Relaxed surfaces of Sr3GeO (Pm-3m)

Miller indices refer to the conventional cell with roughly a = 5.0 Å. A slab's termination, or an adsorbate's site, needn't be the most stable one. Unless it was free, the lattice is the bulk crystal's, which may come from another functional.

A (100) slab with Sr2O beyond the crystal's formula (2 Ge, 3 O and 8 Sr atoms), relaxed in r2SCAN+rVV10:
13
Lattice="5.0219 0 0 0 5.0219 0 0 0 25.4439" pbc="T T F"
Sr 2.511 0 7.634
Sr 0 2.511 7.634
O 2.511 2.511 7.788
Ge 0 0 10.172
Sr 2.511 2.511 10.196
Sr 2.511 0 12.722
Sr 0 2.511 12.722
O 2.511 2.511 12.722
Sr 2.511 2.511 15.248
Ge 0 0 15.272
O 2.511 2.511 17.656
Sr 2.511 0 17.81
Sr 0 2.511 17.81

A (100) slab (6 Ge, 6 O and 18 Sr atoms), relaxed in r2SCAN+rVV10 with the first 16 atoms held:
30
Lattice="5.0219 0 0 0 10.0439 0 0 0 30.4658" pbc="T T F"
Sr 2.511 0 12.722
Sr 0 2.511 12.722
O 2.511 2.511 12.722
Sr 2.511 5.022 12.722
Sr 0 7.533 12.722
O 2.511 7.533 12.722
Ge 0 0 15.233
Sr 2.511 2.511 15.233
Ge 0 5.022 15.233
Sr 2.511 7.533 15.233
Sr 2.511 0 17.744
Sr 0 2.511 17.744
O 2.511 2.511 17.744
Sr 2.511 5.022 17.744
Sr 0 7.533 17.744
O 2.511 7.533 17.744
Sr 0 6.881 7.849
O 2.511 7.535 7.84
Sr 2.511 9.801 8.015
Sr 2.511 2.84 10.07
Sr 2.511 7.206 10.212
Ge 0 9.967 10.155
Ge 0 5.013 10.519
Ge 0 10.035 19.947
Sr 2.511 2.184 20.254
Ge 0 4.945 20.311
Sr 2.511 7.862 20.396
Sr 2.511 4.779 22.451
Sr 0 1.859 22.617
O 2.511 2.513 22.626

A (100) slab with GeSr3 beyond the crystal's formula (3 Ge, 2 O and 9 Sr atoms), relaxed in r2SCAN+rVV10:
14
Lattice="5.0219 0 0 0 5.0219 0 0 0 30.4658" pbc="T T F"
Sr 0 0 7.591
Sr 2.511 2.511 10.076
Ge 0 0 10.575
Sr 2.511 0 12.716
Sr 0 2.511 12.716
O 2.511 2.511 12.679
Ge 0 0 15.233
Sr 2.511 2.511 15.233
Sr 2.511 0 17.75
Sr 0 2.511 17.75
O 2.511 2.511 17.786
Ge 0 0 19.891
Sr 2.511 2.511 20.39
Sr 0 0 22.875

A (100) slab with GeSr beyond the crystal's formula (3 Ge, 2 O and 7 Sr atoms), relaxed in r2SCAN+rVV10:
12
Lattice="5.0219 0 0 0 5.0219 0 0 0 25.4439" pbc="T T F"
Sr 2.511 2.511 7.603
Ge 0 0 8.184
Sr 2.511 0 10.213
Sr 0 2.511 10.213
O 2.511 2.511 10.197
Ge 0 0 12.722
Sr 2.511 2.511 12.722
Sr 2.511 0 15.231
Sr 0 2.511 15.231
O 2.511 2.511 15.246
Ge 0 0 17.26
Sr 2.511 2.511 17.841
